Relaxed crystal structures

Ca2Rh3Si (R-3m), relaxed in r2SCAN:
{"group": "R-3m", "cell": {"a": 5.528, "c": 11.614}, "sites": [["Ca", "6c", 0, 0, 0.3722], ["Rh", "9d", 0.5, 0, 0.5], ["Si", "3a", 0, 0, 0]]}

Sm2Rh3Ge (R-3m), relaxed in r2SCAN:
{"group": "R-3m", "cell": {"a": 5.621, "c": 11.892}, "sites": [["Sm", "6c", 0, 0, 0.3712], ["Rh", "9d", 0.5, 0, 0.5], ["Ge", "3a", 0, 0, 0]]}

Sm2Rh3Zn (R-3m), relaxed in r2SCAN:
{"group": "R-3m", "cell": {"a": 5.584, "c": 12.012}, "sites": [["Sm", "6c", 0, 0, 0.37], ["Rh", "9d", 0.5, 0, 0.5], ["Zn", "3a", 0, 0, 0]]}
